Relaxed crystal structures

BaTa2O3(AsO4)2 (R-3m), relaxed in r2SCAN:
{"group": "R-3m", "cell": {"a": 5.456, "c": 28.953}, "sites": [["Ba", "3a", 0, 0, 0], ["Ta", "6c", 0, 0, 0.1305], ["As", "6c", 0, 0, 0.3981], ["O", "6c", 0, 0, 0.3411], ["O", "9d", 0.5, 0, 0.5], ["O", "18h", 0.1648, 0.3296, 0.0845]]}

BaTa2O3(AsO4)2 (R-3c), relaxed in r2SCAN:
{"group": "R-3c", "cell": {"a": 5.233, "c": 59.095}, "sites": [["Ba", "6b", 0, 0, 0], ["Ta", "12c", 0, 0, 0.0661], ["As", "12c", 0, 0, 0.2009], ["O", "12c", 0, 0, 0.1729], ["O", "18e", 0.3947, 0, 0.25], ["O", "36f", 0.0061, 0.4159, 0.1233]]}

BaTa2O3(AsO4)2 (R-3c), relaxed in PBEsol:
{"group": "R-3c", "cell": {"a": 5.265, "c": 58.414}, "sites": [["Ba", "6b", 0, 0, 0], ["Ta", "12c", 0, 0, 0.0659], ["As", "12c", 0, 0, 0.2001], ["O", "12c", 0, 0, 0.1717], ["O", "18e", 0.4012, 0, 0.25], ["O", "36f", 0.0081, 0.4224, 0.1238]]}

BaTa2O3(AsO4)2 (R32), relaxed in r2SCAN:
{"group": "R32", "cell": {"a": 5.234, "c": 29.543}, "sites": [["Ba", "3a", 0, 0, 0], ["Ta", "6c", 0, 0, 0.1322], ["As", "6c", 0, 0, 0.4017], ["O", "6c", 0, 0, 0.3457], ["O", "9e", 0.395, 0, 0.5], ["O", "18f", 0.2505, 0.3272, 0.0868]]}

BaTa2O3(AsO4)2 (R32), relaxed in r2SCAN:
{"group": "R32", "cell": {"a": 5.09, "c": 29.717}, "sites": [["Ba", "3a", 0, 0, 0], ["Ta", "6c", 0, 0, 0.2016], ["As", "6c", 0, 0, 0.4039], ["O", "6c", 0, 0, 0.3481], ["O", "9e", 0.6227, 0, 0.5], ["O", "18f", 0.3707, 0.0001, 0.0884]]}
